Relaxed structures from a DFT study of a Si dangling bond (backed by three Si, a centre of the Pb family) near the interface of SiO2 on Si0.75Ge0.25(110) strained to Si

They can include metastable forms and reference structures, such as a clean host or a free molecule. Learned potentials proposed many of the starting structures, and made any amorphous part.

A reaction's end (Ge24H7O73Si128, charge +1), relaxed in r2SCAN:
232
Lattice="10.8886 0 0 0 11.5491 0 -0.1192 0.8476 31.2664" pbc="T T T"
Si 1.512 4.102 0.546
Si 1.495 0.328 0.614
Si 7.935 2.164 0.627
Si 7.97 6.08 0.629
Si 2.865 6.043 0.673
Si 1.467 7.905 0.65
Si 2.728 9.887 0.697
Si 6.638 0.217 0.848
Si 2.902 2.208 0.769
Si 6.686 4.137 0.831
Si 6.717 8.038 0.84
Si 8.079 9.937 0.804
Si 9.499 2.206 2.448
Si 0.007 0.307 2.501
Si 0.022 4.124 2.453
Si 9.5 6.028 2.461
Ge 0.018 7.955 2.567
Si 9.545 9.928 2.617
Si 4.033 6.051 2.706
Si 3.992 9.909 2.686
Si 5.351 0.251 2.776
Si 4.049 2.184 2.783
Ge 5.404 4.125 2.804
Ge 5.397 7.998 2.789
Si 1.241 0.273 4.536
Si 8.163 2.196 4.456
Si 1.288 4.162 4.485
Si 8.202 6.046 4.488
Si 6.788 0.292 4.61
Ge 2.615 2.202 4.639
Si 2.669 6.049 4.595
Si 1.302 7.946 4.604
Ge 2.646 9.904 4.627
Ge 8.186 9.907 4.595
Si 6.859 4.131 4.651
Si 6.827 7.949 4.664
Si 10.852 0.247 6.501
Ge 9.469 2.171 6.47
Si 5.471 4.145 6.546
Ge -0.02 4.152 6.487
Si 4.083 6.044 6.494
Si 9.499 6.089 6.459
Si -0.025 7.982 6.542
Si 5.458 0.26 6.551
Ge 4.077 2.21 6.583
Si 5.435 7.973 6.562
Si 4.083 9.901 6.553
Si 9.513 9.892 6.572
Ge 8.123 6.063 8.415
Ge 1.347 0.269 8.461
Si 6.792 0.267 8.479
Si 2.703 2.222 8.523
Si 8.126 2.19 8.457
Si 1.336 4.108 8.471
Si 6.776 4.103 8.483
Ge 2.717 6.051 8.459
Si 1.339 7.997 8.467
Si 6.75 8.007 8.516
Si 2.739 9.875 8.491
Si 8.145 9.899 8.489
Si 9.49 2.187 10.383
Si -0.014 4.087 10.4
Ge 5.417 4.125 10.448
Si 4.078 6.086 10.413
Ge 9.544 6.063 10.389
Si 0.016 8.02 10.421
Si 9.515 9.902 10.404
Si -0.032 11.82 10.427
Ge 5.406 11.816 10.434
Si 4.013 2.203 10.457
Si 5.43 7.988 10.47
Si 4.037 9.864 10.459
Si 8.134 2.192 12.311
Si 1.321 4.102 12.341
Ge 2.674 6.067 12.331
Si 2.679 2.187 12.387
Si 6.784 4.095 12.402
Ge 8.137 6.053 12.377
Si 1.307 8.022 12.396
Si 6.748 7.994 12.427
Si 2.708 9.899 12.408
Ge 8.164 9.9 12.377
Si 1.345 11.805 12.35
Si 6.777 11.835 12.391
Ge 9.521 2.214 14.246
Si 4.059 2.172 14.295
Si 5.426 4.075 14.319
Si 0.004 4.154 14.288
Ge 4.106 6.07 14.299
Si 9.531 6.068 14.305
Si -0.03 7.986 14.344
Ge 0.015 11.779 14.34
Si 5.417 11.823 14.31
Si 5.433 8.033 14.388
Si 4.032 9.918 14.38
Si 9.48 9.868 14.37
Si 1.498 4.102 16.126
Ge 8.172 2.186 16.248
Si 2.742 6.055 16.234
Ge 8.081 6.052 16.2
Si 2.788 2.153 16.26
Si 6.731 4.096 16.265
Ge 1.311 7.982 16.348
Si 8.074 9.909 16.261
Si 1.35 11.846 16.331
Si 6.735 11.817 16.252
Si 6.688 8.017 16.395
Si 2.721 9.927 16.375
Si 0.1 4.178 17.934
Si 9.504 5.975 18.08
Si 4.119 2.181 18.215
Si 9.619 2.295 18.165
Si 5.444 4.114 18.24
Si 4.039 5.996 18.166
Si 10.677 7.993 18.242
Si 9.397 9.975 18.175
Si 5.453 11.791 18.225
Si -0.03 11.806 18.259
Si 5.29 7.949 18.38
Si 3.996 9.973 18.389
H 3.186 2.18 19.392
O 8.645 2.769 19.406
O 8.626 5.513 19.396
O 3.009 5.971 19.477
O 6.452 11.742 19.534
O 6.392 4.125 19.599
O 1.013 4.228 19.601
O 8.532 10.101 19.576
O 0.852 11.622 19.645
O 6.098 7.663 19.808
O 3.104 10.267 19.758
H 1.149 3.332 19.95
Si 7.965 4.139 19.961
Si 1.949 5.409 20.505
Si 0.237 7.958 20.526
Si 7.427 10.863 20.477
Si 1.765 10.661 20.592
O 0.959 6.55 21.002
O 1.052 9.27 21.01
H 9.809 7.968 21.183
Si 6.111 8.189 21.337
O 6.634 9.721 21.302
O 8.265 4.13 21.519
O 8.092 11.897 21.522
O 2.535 4.527 21.686
O 4.626 8.205 22.002
O 1.976 11.476 21.956
O 7.001 7.216 22.296
O 3.096 2.12 22.566
O 4.981 3.991 22.593
Si 3.396 3.691 22.775
Si 7.715 0.837 23.021
O 6.625 2.023 23.018
Si 8.742 4.609 22.971
O 9.201 6.169 23.017
Si 2.103 0.986 23.171
O 9.996 3.723 23.443
Si 8.113 7.285 23.495
O 0.729 1.703 23.634
Si 6.111 3.419 23.631
Si 4.45 8.34 23.614
O 8.427 8.879 23.657
O 9.055 1.281 23.776
O 7.027 11.169 23.792
O 7.396 4.378 23.859
O 3.213 9.293 23.978
Si 10.23 2.297 24.189
O 4.119 6.865 24.217
O 5.832 8.924 24.236
O 2.951 4.06 24.287
Si 7.237 9.716 24.421
O 2.718 11.789 24.467
O 0.797 10.115 24.807
H 0.339 9.284 24.953
Si 2.395 10.277 24.977
O 5.351 3.274 25.061
O 7.836 6.859 25.051
Si 3.91 3.808 25.59
O 10.142 2.547 25.789
Si 3.62 6.71 25.76
O 2.017 6.964 25.855
O 7.597 9.922 25.98
O 10.302 7.175 26.117
O 9.094 4.894 26.327
O 4.021 5.247 26.326
Si 8.825 6.489 26.288
H 6.708 0.719 26.49
O 3.264 2.691 26.534
O 2.859 10.022 26.509
O 4.387 7.864 26.574
Si 0.814 7.042 26.934
Si 9.472 3.451 26.959
Si 6.777 10.9 27.003
O 5.302 10.304 27.171
Si 4.078 9.288 27.286
O 8.13 2.811 27.61
O 8.15 7.05 27.638
O 1.371 1.318 27.791
O 0.878 5.762 27.887
O 1.02 8.316 27.89
Si 2.647 2.285 27.962
O 10.478 3.591 28.22
O 7.476 10.875 28.459
O 9.862 12.036 28.546
O 2.177 3.637 28.726
O 9.688 9.434 28.706
Si 0.794 4.47 28.833
O 3.862 8.897 28.843
O 3.737 1.486 28.854
O 7.38 4.96 28.912
Si 7.452 3.361 28.981
Si 7.431 6.559 28.993
Si 0.535 12.134 28.962
O 5.929 2.843 29.061
O 5.926 7.159 29.075
Si 0.362 9.192 29.062
O 1.113 10.627 29.13
Si 8.937 10.816 29.097
Si 4.771 7.998 29.848
Si 4.807 2.069 29.917
O 8.307 2.917 30.297
O 8.324 6.984 30.29
O 0.658 1.345 30.39
O 0.548 4.878 30.377
O 0.481 8.519 30.523
O 3.785 6.988 30.646
O 8.876 10.908 30.704
O 5.528 0.909 30.78
H 3.559 10.751 30.828
O 4.008 3.059 30.917
O 5.517 9.01 30.862
H 5.591 5.036 30.982

A reaction's end (Ge24H7O73Si128, charge +1), relaxed in r2SCAN:
232
Lattice="10.8886 0 0 0 11.5491 0 -0.1192 0.8476 31.2664" pbc="T T T"
Si 1.514 4.103 0.548
Si 1.495 0.327 0.614
Si 7.935 2.164 0.631
Si 7.971 6.081 0.631
Si 1.467 7.905 0.649
Si 2.866 6.043 0.677
Si 2.729 9.887 0.697
Si 6.636 0.218 0.848
Si 2.901 2.207 0.77
Si 6.686 4.138 0.832
Si 6.718 8.039 0.84
Si 8.079 9.939 0.803
Si 0.007 0.307 2.502
Si 9.499 2.205 2.451
Si 0.022 4.124 2.454
Si 9.5 6.028 2.462
Ge 0.018 7.954 2.567
Si 9.545 9.928 2.617
Si 4.033 6.052 2.709
Si 3.991 9.908 2.686
Si 5.35 0.251 2.777
Si 4.049 2.184 2.784
Ge 5.404 4.126 2.805
Ge 5.398 7.999 2.789
Si 1.241 0.273 4.537
Si 8.162 2.196 4.458
Si 1.288 4.162 4.485
Si 8.202 6.046 4.488
Si 6.788 0.292 4.61
Ge 2.615 2.201 4.64
Si 2.669 6.049 4.598
Si 1.302 7.946 4.604
Ge 2.646 9.904 4.627
Ge 8.187 9.906 4.596
Si 6.859 4.131 4.652
Si 6.828 7.949 4.665
Si 10.851 0.247 6.503
Ge 9.469 2.172 6.471
Si 5.47 4.145 6.548
Ge -0.019 4.152 6.488
Si 4.083 6.044 6.497
Si 9.499 6.089 6.459
Si -0.025 7.981 6.543
Si 5.458 0.259 6.551
Ge 4.077 2.209 6.584
Si 5.435 7.973 6.563
Si 4.083 9.9 6.552
Si 9.514 9.892 6.574
Ge 8.123 6.063 8.415
Ge 1.347 0.269 8.464
Si 6.792 0.267 8.481
Si 2.703 2.222 8.525
Si 8.126 2.191 8.457
Si 1.337 4.108 8.472
Si 6.775 4.103 8.485
Ge 2.718 6.051 8.464
Si 1.339 7.996 8.469
Si 6.75 8.007 8.517
Si 2.738 9.875 8.489
Si 8.145 9.899 8.491
Si 9.49 2.189 10.381
Si -0.011 4.087 10.401
Si 4.078 6.086 10.42
Ge 9.544 6.062 10.388
Si 0.016 8.019 10.422
Si 9.515 9.901 10.406
Si -0.035 11.821 10.431
Ge 5.406 11.816 10.436
Si 4.012 2.203 10.46
Ge 5.417 4.125 10.451
Si 5.431 7.988 10.471
Si 4.037 9.864 10.455
Si 8.134 2.193 12.308
Si 1.317 4.104 12.345
Ge 2.675 6.066 12.341
Si 2.679 2.19 12.392
Si 6.784 4.095 12.406
Ge 8.137 6.053 12.376
Si 1.306 8.02 12.398
Si 6.749 7.992 12.427
Si 2.705 9.899 12.4
Ge 8.164 9.9 12.38
Si 1.346 11.807 12.354
Si 6.778 11.835 12.391
Ge 9.522 2.222 14.24
Si 4.06 2.173 14.299
Si 5.424 4.077 14.323
Si 0.009 4.157 14.295
Ge 4.099 6.069 14.318
Si 9.523 6.064 14.307
Si -0.03 7.977 14.347
Ge 0.01 11.781 14.345
Si 5.42 11.825 14.312
Si 5.429 8.031 14.385
Si 4.037 9.918 14.36
Si 9.484 9.862 14.374
Ge 8.17 2.202 16.235
Si 1.46 4.104 16.153
Ge 8.073 6.06 16.202
Si 2.796 2.184 16.269
Si 6.721 4.106 16.272
Si 2.742 6.032 16.261
Si 2.724 9.905 16.348
Si 8.071 9.905 16.259
Si 1.396 11.848 16.319
Si 6.745 11.823 16.253
Ge 1.312 7.963 16.351
Si 6.676 8.02 16.395
Si 9.629 2.373 18.131
Si 0.195 4.208 18.067
Si 9.508 5.943 18.059
Si 10.766 11.833 18.118
Si 4.119 2.184 18.229
Si 4.023 5.989 18.216
Si 9.4 9.937 18.175
Si 5.458 11.801 18.22
Si 5.444 4.116 18.258
Si 10.685 7.965 18.252
Si 4.001 9.979 18.344
Si 5.28 7.942 18.382
H 3.187 2.162 19.4
O 8.635 2.752 19.389
O 8.609 5.506 19.377
O 1.021 4.312 19.511
O 6.453 11.728 19.534
O 6.393 4.109 19.616
O 3.064 5.99 19.556
O 8.57 10.126 19.588
O 3.01 10.334 19.664
O 6.103 7.686 19.806
O 0.728 11.677 19.768
Si 7.972 4.13 19.956
H 0.378 0.793 20.38
Si 1.896 5.324 20.441
Si 0.25 7.895 20.539
Si 7.442 10.87 20.477
Si 1.796 10.597 20.664
O 0.99 6.531 21.028
O 1.048 9.243 21.031
H 9.818 7.956 21.186
Si 6.113 8.201 21.337
O 6.663 9.726 21.308
O 8.302 4.113 21.509
O 8.114 11.91 21.517
O 2.509 4.5 21.672
O 4.624 8.251 21.994
O 1.942 11.5 21.965
O 6.982 7.221 22.307
O 3.124 2.105 22.593
O 4.971 3.997 22.577
Si 3.38 3.702 22.748
Si 7.718 0.852 23.015
O 6.626 2.032 23.002
Si 8.745 4.615 22.962
O 9.192 6.179 23.008
Si 2.113 1.01 23.207
O 9.994 3.742 23.47
Si 8.104 7.286 23.498
O 0.724 1.711 23.633
Si 6.101 3.43 23.611
Si 4.446 8.355 23.609
O 8.419 8.881 23.66
O 9.06 1.294 23.768
O 7.386 4.39 23.835
O 7.033 11.18 23.781
O 3.2 9.302 23.966
Si 10.227 2.314 24.2
O 4.121 6.879 24.208
O 5.821 8.946 24.239
O 2.947 4.06 24.272
Si 7.233 9.728 24.419
O 2.706 11.781 24.485
O 0.786 10.106 24.812
O 5.35 3.276 25.045
H 0.322 9.282 24.975
Si 2.385 10.264 24.988
O 7.834 6.859 25.054
Si 3.906 3.808 25.57
Si 3.622 6.711 25.75
O 10.144 2.542 25.801
O 2.02 6.974 25.851
O 7.593 9.939 25.977
O 10.303 7.172 26.112
O 9.092 4.892 26.329
O 4.019 5.246 26.31
Si 8.826 6.488 26.289
H 6.686 0.727 26.492
O 3.262 2.692 26.522
O 2.856 10.006 26.513
O 4.394 7.859 26.571
Si 0.816 7.042 26.929
Si 9.472 3.452 26.967
Si 6.769 10.909 27.005
O 5.3 10.3 27.179
Si 4.081 9.277 27.289
O 8.131 2.809 27.616
O 8.155 7.051 27.639
O 1.376 1.318 27.788
O 0.884 5.76 27.879
O 1.013 8.315 27.888
Si 2.653 2.287 27.953
O 10.479 3.594 28.226
O 7.476 10.888 28.456
O 9.866 12.041 28.545
O 2.182 3.638 28.72
O 9.685 9.439 28.706
O 3.744 1.489 28.844
Si 0.8 4.472 28.831
O 3.86 8.884 28.844
O 7.39 4.962 28.915
Si 7.455 3.362 28.986
Si 7.436 6.56 28.995
Si 0.539 12.135 28.96
O 5.931 2.85 29.066
O 5.93 7.157 29.077
Si 0.359 9.193 29.061
O 1.114 10.626 29.125
Si 8.937 10.824 29.097
Si 4.807 2.071 29.916
Si 4.774 7.992 29.852
O 8.309 2.916 30.302
O 8.328 6.988 30.293
O 0.663 1.345 30.388
O 0.557 4.884 30.374
O 0.48 8.52 30.522
O 3.79 6.982 30.653
O 8.874 10.914 30.703
O 5.528 0.911 30.779
H 3.558 10.751 30.827
O 4.004 3.058 30.915
O 5.518 9.009 30.861
H 5.593 5.033 30.982

A reaction's end (Ge24H7O73Si128, charge +1), relaxed in r2SCAN:
232
Lattice="10.8886 0 0 0 11.5491 0 -0.1192 0.8476 31.2664" pbc="T T T"
Si 1.51 4.104 0.541
Si 1.492 0.328 0.609
Si 7.932 2.164 0.626
Si 7.968 6.082 0.628
Si 1.464 7.906 0.649
Si 2.863 6.044 0.672
Si 2.725 9.888 0.695
Si 6.634 0.218 0.846
Si 2.899 2.208 0.764
Si 6.683 4.138 0.829
Si 6.715 8.04 0.838
Si 8.077 9.939 0.8
Si 9.496 2.207 2.446
Si 0.019 4.125 2.449
Si 0.005 0.309 2.498
Si 9.498 6.03 2.459
Ge 0.016 7.956 2.567
Si 9.543 9.93 2.614
Si 4.03 6.053 2.705
Si 3.989 9.91 2.684
Si 5.347 0.252 2.774
Si 4.046 2.186 2.778
Ge 5.401 4.127 2.801
Ge 5.394 8.001 2.787
Si 1.238 0.275 4.533
Si 8.16 2.198 4.454
Si 1.286 4.164 4.48
Si 8.199 6.049 4.484
Si 6.785 0.294 4.606
Ge 2.611 2.204 4.633
Si 6.856 4.134 4.647
Si 2.667 6.052 4.594
Si 1.3 7.949 4.603
Ge 2.643 9.907 4.625
Ge 8.184 9.909 4.592
Si 6.824 7.952 4.662
Si 10.849 0.25 6.498
Si 5.456 0.262 6.547
Ge 9.466 2.175 6.468
Si 5.468 4.148 6.543
Ge -0.022 4.155 6.482
Si 4.081 6.047 6.493
Si 9.497 6.093 6.454
Si 10.861 7.984 6.541
Ge 4.076 2.212 6.575
Si 5.432 7.977 6.559
Si 4.08 9.904 6.55
Si 9.511 9.894 6.569
Ge 8.121 6.068 8.409
Ge 1.344 0.271 8.458
Si 6.792 0.27 8.474
Si 2.699 2.225 8.513
Si 8.125 2.194 8.455
Si 1.333 4.112 8.465
Si 6.775 4.107 8.478
Ge 2.716 6.054 8.46
Si 1.338 8 8.466
Si 6.747 8.011 8.512
Si 2.737 9.879 8.489
Si 8.145 9.902 8.485
Si 4.016 2.205 10.442
Si 9.488 2.191 10.381
Si -0.016 4.091 10.392
Ge 5.415 4.13 10.443
Si 4.075 6.091 10.416
Ge 9.542 6.067 10.382
Si 0.018 8.022 10.421
Si 9.514 9.903 10.401
Si -0.036 11.823 10.425
Ge 5.406 11.817 10.428
Si 5.431 7.99 10.468
Si 4.036 9.866 10.457
Si 8.133 2.195 12.312
Si 1.315 4.109 12.333
Ge 2.676 6.068 12.34
Si 1.341 11.805 12.347
Si 2.669 2.191 12.362
Si 6.786 4.101 12.394
Ge 8.139 6.058 12.371
Si 1.305 8.025 12.4
Si 6.747 7.995 12.426
Si 2.708 9.902 12.408
Ge 8.165 9.9 12.376
Si 6.778 11.836 12.381
Si 4.07 2.177 14.249
Ge 9.523 2.221 14.243
Si 5.426 4.083 14.313
Si 0.01 4.155 14.282
Ge 4.097 6.075 14.322
Si 9.53 6.067 14.297
Ge 0.017 11.783 14.34
Si 5.415 11.821 14.3
Si -0.026 7.983 14.354
Si 5.432 8.034 14.388
Si 4.031 9.915 14.381
Si 9.481 9.872 14.371
Si 2.742 2.164 16.199
Si 1.446 4.12 16.151
Si 6.757 4.09 16.239
Ge 8.094 6.066 16.205
Si 6.768 11.844 16.218
Ge 8.222 2.198 16.277
Si 2.733 6.04 16.259
Si 8.083 9.902 16.269
Si 1.343 11.827 16.342
Ge 1.3 7.975 16.371
Si 6.689 8.02 16.39
Si 2.717 9.917 16.374
Si 4.37 2.182 17.863
Si 0.197 4.192 18.082
Si 9.523 5.941 18.072
Si 9.672 2.324 18.198
Si 5.477 4.172 18.247
Si 4.012 6.017 18.215
Si 9.407 9.967 18.183
Si 5.491 11.731 18.212
Si 10.67 7.975 18.267
Si -0.036 11.806 18.276
Si 5.306 7.946 18.384
Si 3.985 9.954 18.392
O 8.631 2.751 19.403
O 8.599 5.503 19.371
O 1.083 4.321 19.485
O 6.458 11.735 19.529
O 6.392 4.103 19.608
O 3.105 6.001 19.58
O 8.534 10.1 19.579
O 0.853 11.569 19.64
H 2.639 2.208 19.664
O 6.109 7.669 19.809
O 3.138 10.295 19.769
Si 7.977 4.128 19.964
H 3.172 1.953 20.128
Si 1.917 5.336 20.45
Si 7.438 10.861 20.487
Si 0.28 7.926 20.555
Si 1.779 10.648 20.607
O 0.994 6.533 21.014
O 1.106 9.242 21.02
H 9.846 7.976 21.203
Si 6.111 8.19 21.343
O 6.635 9.723 21.303
O 8.275 4.133 21.519
O 8.089 11.905 21.523
O 2.522 4.508 21.681
O 4.626 8.212 22.001
O 1.987 11.485 21.957
O 7 7.218 22.3
O 3.129 2.112 22.616
O 4.973 4 22.592
Si 3.379 3.705 22.77
Si 7.714 0.847 23.025
O 6.624 2.031 23.016
Si 8.744 4.612 22.974
O 9.2 6.174 23.021
Si 2.108 0.99 23.183
O 9.992 3.729 23.461
Si 8.113 7.287 23.499
O 0.731 1.703 23.641
Si 6.101 3.429 23.627
Si 4.446 8.339 23.613
O 8.422 8.882 23.661
O 9.055 1.284 23.778
O 7.025 11.175 23.791
O 7.389 4.386 23.852
O 3.204 9.284 23.977
Si 10.232 2.3 24.192
O 4.128 6.864 24.221
O 5.825 8.932 24.235
O 2.947 4.077 24.289
Si 7.231 9.721 24.422
O 2.7 11.775 24.48
O 0.784 10.089 24.813
H 0.338 9.247 24.925
Si 2.382 10.262 24.979
O 5.349 3.28 25.061
O 7.835 6.862 25.055
Si 3.906 3.813 25.584
O 10.143 2.542 25.795
Si 3.625 6.709 25.762
O 2.022 6.972 25.858
O 7.586 9.928 25.982
O 10.304 7.174 26.116
O 9.094 4.894 26.331
O 4.02 5.247 26.334
Si 8.827 6.489 26.289
H 6.693 0.724 26.493
O 3.261 2.693 26.53
O 2.849 10.008 26.512
O 4.394 7.862 26.579
Si 0.816 7.04 26.932
Si 9.471 3.449 26.959
Si 6.766 10.906 27.004
O 5.292 10.308 27.18
Si 4.073 9.284 27.287
O 8.128 2.811 27.611
O 8.155 7.049 27.64
O 1.371 1.314 27.79
O 0.881 5.754 27.878
O 1.014 8.307 27.9
Si 2.647 2.284 27.956
O 10.474 3.588 28.224
O 7.47 10.882 28.459
O 9.859 12.037 28.544
O 2.175 3.631 28.729
O 9.681 9.434 28.706
Si 0.793 4.467 28.828
O 3.857 8.892 28.845
O 3.737 1.485 28.851
O 7.381 4.961 28.918
Si 7.452 3.362 28.98
Si 7.433 6.559 28.993
Si 0.533 12.132 28.959
O 5.929 2.845 29.064
O 5.929 7.16 29.078
Si 0.354 9.19 29.063
O 1.108 10.624 29.131
Si 8.931 10.819 29.094
Si 4.77 7.997 29.847
Si 4.805 2.069 29.914
O 8.306 2.916 30.298
O 8.325 6.986 30.292
O 0.654 1.343 30.388
O 0.548 4.883 30.373
O 0.47 8.522 30.529
O 3.788 6.986 30.65
O 8.872 10.911 30.702
O 5.524 0.909 30.78
H 3.557 10.751 30.827
O 4.007 3.058 30.916
O 5.513 9.011 30.862
H 5.588 5.036 30.98

A reaction's end (Ge24H7O73Si128, charge +1), relaxed in r2SCAN:
232
Lattice="10.8886 0 0 0 11.5491 0 -0.1192 0.8476 31.2664" pbc="T T T"
Si 1.494 0.326 0.621
Si 7.937 2.163 0.632
Si 1.513 4.101 0.551
Si 7.97 6.077 0.632
Si 2.865 6.041 0.685
Si 1.466 7.902 0.657
Si 2.728 9.885 0.704
Si 2.902 2.205 0.775
Si 6.685 4.135 0.836
Si 6.718 8.036 0.845
Si 8.08 9.935 0.813
Si 6.641 0.216 0.856
Si 0.007 0.306 2.506
Si 9.499 2.204 2.453
Si 0.021 4.122 2.456
Si 9.499 6.026 2.464
Ge 0.017 7.953 2.572
Si 9.545 9.927 2.625
Si 4.034 6.05 2.714
Si 3.992 9.907 2.692
Si 5.351 0.249 2.782
Si 4.049 2.183 2.789
Ge 5.405 4.124 2.81
Ge 5.398 7.997 2.793
Si 1.242 0.273 4.542
Si 8.163 2.196 4.463
Si 1.288 4.161 4.489
Si 8.202 6.045 4.492
Si 6.787 0.292 4.617
Ge 2.616 2.201 4.646
Si 2.669 6.048 4.603
Si 1.302 7.945 4.61
Ge 2.646 9.904 4.633
Ge 8.186 9.906 4.603
Si 6.859 4.13 4.657
Si 6.827 7.948 4.67
Si 10.852 0.247 6.507
Ge 9.469 2.172 6.477
Ge -0.019 4.152 6.493
Si 4.082 6.045 6.504
Si 9.499 6.089 6.464
Si -0.025 7.982 6.549
Si 5.458 0.26 6.559
Ge 4.077 2.21 6.592
Si 5.471 4.146 6.554
Si 5.434 7.973 6.568
Si 4.083 9.901 6.56
Si 9.514 9.892 6.579
Ge 8.124 6.064 8.421
Ge 1.346 0.27 8.468
Si 6.792 0.269 8.488
Si 2.702 2.223 8.532
Si 8.126 2.192 8.464
Si 1.335 4.109 8.478
Si 6.776 4.105 8.491
Ge 2.717 6.052 8.471
Si 1.338 7.998 8.476
Si 6.75 8.008 8.521
Si 2.737 9.877 8.497
Si 8.146 9.901 8.495
Si 9.489 2.191 10.39
Si -0.012 4.089 10.407
Si 4.078 6.088 10.426
Ge 9.544 6.065 10.397
Si 0.016 8.022 10.43
Si 9.514 9.904 10.411
Si -0.034 11.824 10.434
Ge 5.406 11.819 10.443
Si 4.013 2.205 10.467
Ge 5.417 4.127 10.456
Si 5.429 7.99 10.474
Si 4.037 9.866 10.464
Si 8.132 2.196 12.319
Si 1.32 4.105 12.35
Ge 2.677 6.068 12.348
Si 2.681 2.192 12.399
Si 6.781 4.098 12.412
Ge 8.134 6.056 12.383
Si 1.31 8.023 12.406
Si 6.745 7.996 12.43
Si 2.708 9.904 12.413
Ge 8.16 9.903 12.381
Si 1.346 11.81 12.354
Si 6.775 11.839 12.401
Ge 9.522 2.223 14.25
Si 4.056 2.177 14.315
Si 5.424 4.079 14.333
Si 0.009 4.157 14.296
Ge 4.098 6.071 14.328
Si 9.529 6.067 14.308
Ge 0.015 11.786 14.341
Si 5.419 11.831 14.326
Si -0.029 7.984 14.353
Si 5.426 8.036 14.389
Si 4.033 9.924 14.383
Si 9.488 9.87 14.367
Si 1.451 4.109 16.161
Ge 8.085 6.061 16.204
Si 2.763 2.173 16.271
Ge 8.204 2.202 16.27
Si 6.744 4.099 16.268
Si 2.728 6.041 16.264
Si 8.083 9.912 16.253
Si 1.346 11.849 16.333
Si 6.764 11.833 16.254
Ge 1.305 7.977 16.364
Si 6.697 8.024 16.381
Si 2.708 9.926 16.368
Si 0.182 4.205 18.076
Si 9.512 5.951 18.071
Si 4.126 2.183 18.209
Si 9.658 2.337 18.183
Si 5.446 4.119 18.237
Si 4.04 6.001 18.195
Si 9.402 9.977 18.166
Si 5.459 11.797 18.206
Si 10.665 7.987 18.258
Si -0.048 11.822 18.25
Si 5.303 7.95 18.356
Si 4.01 9.971 18.357
H 3.238 2.162 19.431
O 8.624 2.758 19.406
O 8.597 5.513 19.384
O 1.046 4.349 19.507
O 6.373 4.11 19.616
O 3.114 6.01 19.569
O 8.508 10.111 19.556
O 0.846 11.6 19.632
O 6.405 11.747 19.565
O 3.129 10.273 19.749
O 6.111 7.684 19.796
Si 7.956 4.134 19.945
Si 1.901 5.383 20.408
Si 0.267 7.949 20.538
Si 1.768 10.64 20.542
Si 7.416 10.866 20.463
O 1.015 6.577 21.029
O 1.068 9.281 21.041
H 9.841 7.982 21.205
Si 6.116 8.198 21.321
O 6.644 9.729 21.322
O 8.246 4.13 21.516
O 8.09 11.899 21.514
H 3.464 1.781 21.645
O 2.512 4.545 21.671
O 2.03 11.519 21.901
O 4.632 8.218 21.997
O 6.99 7.223 22.3
O 3.125 2.114 22.495
O 4.99 4.002 22.59
Si 3.403 3.833 22.751
Si 8.747 4.624 22.945
Si 7.716 0.838 23.004
O 6.605 2.016 23.011
O 9.199 6.181 23.009
Si 2.023 0.915 23.184
O 10.006 3.749 23.437
Si 8.111 7.293 23.487
O 0.74 1.745 23.62
Si 6.132 3.421 23.635
Si 4.46 8.34 23.602
O 8.429 8.886 23.659
O 9.06 1.303 23.75
O 7.035 11.181 23.801
O 7.412 4.37 23.863
O 3.225 9.301 23.976
Si 10.212 2.332 24.182
O 4.106 6.863 24.202
O 5.83 8.93 24.246
O 2.926 3.937 24.272
Si 7.239 9.721 24.422
O 2.735 11.799 24.452
O 0.817 10.168 24.776
H 0.325 9.349 24.877
O 7.829 6.86 25.042
Si 2.416 10.271 24.983
O 5.351 3.274 25.051
Si 3.905 3.77 25.594
Si 3.594 6.71 25.743
O 10.142 2.556 25.781
O 1.995 6.972 25.832
O 7.606 9.926 25.979
O 10.288 7.18 26.115
O 9.088 4.896 26.323
O 3.973 5.229 26.281
Si 8.812 6.492 26.285
O 3.275 2.653 26.537
O 2.866 10.026 26.511
H 6.697 12.26 26.501
O 4.367 7.849 26.569
Si 0.8 7.047 26.927
Si 9.468 3.457 26.962
Si 6.78 10.892 27.01
O 5.309 10.281 27.162
Si 4.081 9.273 27.293
O 8.131 2.809 27.609
O 8.135 7.05 27.632
O 1.366 1.312 27.792
O 0.881 5.762 27.872
O 1.018 8.32 27.88
Si 2.646 2.271 27.974
O 10.483 3.594 28.213
O 7.475 10.865 28.464
O 9.859 12.03 28.549
O 2.183 3.641 28.704
O 9.689 9.428 28.709
Si 0.8 4.474 28.828
O 3.86 8.888 28.844
O 3.735 1.475 28.863
O 7.372 4.955 28.896
Si 7.446 3.357 28.982
Si 7.423 6.554 28.993
Si 0.532 12.129 28.969
O 5.924 2.835 29.052
O 5.916 7.152 29.069
Si 0.363 9.187 29.065
O 1.114 10.623 29.124
Si 8.937 10.809 29.107
Si 4.808 2.065 29.925
Si 4.77 7.991 29.858
O 8.302 2.917 30.296
O 8.317 6.977 30.286
O 0.662 1.344 30.39
O 0.561 4.881 30.369
O 0.49 8.511 30.521
O 3.782 6.984 30.652
O 8.877 10.903 30.71
O 5.533 0.908 30.783
H 3.554 10.748 30.83
O 4.003 3.059 30.913
O 5.523 9.007 30.858
H 5.596 5.031 30.981
